Relaxed structures: CuAl with Zn on 2 of 10 Cu sites

The cell and atoms relaxed within their starting symmetry. The learned potential PET-MAD chose the sites of any additives.

The crystal (Al5Cu4Zn), relaxed in r2SCAN:
{"group": "C2/m", "cell": {"a": 11.933, "b": 4.102, "c": 6.99, "beta": 124.42}, "sites": [["Al", "2d", 0, 0.5, 0.5], ["Al", "4i", 0.1343, 0.5, 0.0008], ["Al", "4i", 0.1636, 0, 0.4794], ["Cu", "4i", 0.0998, 0, 0.7621], ["Cu", "4i", 0.244, 0.5, 0.7572], ["Zn", "2a", 0, 0, 0]]}
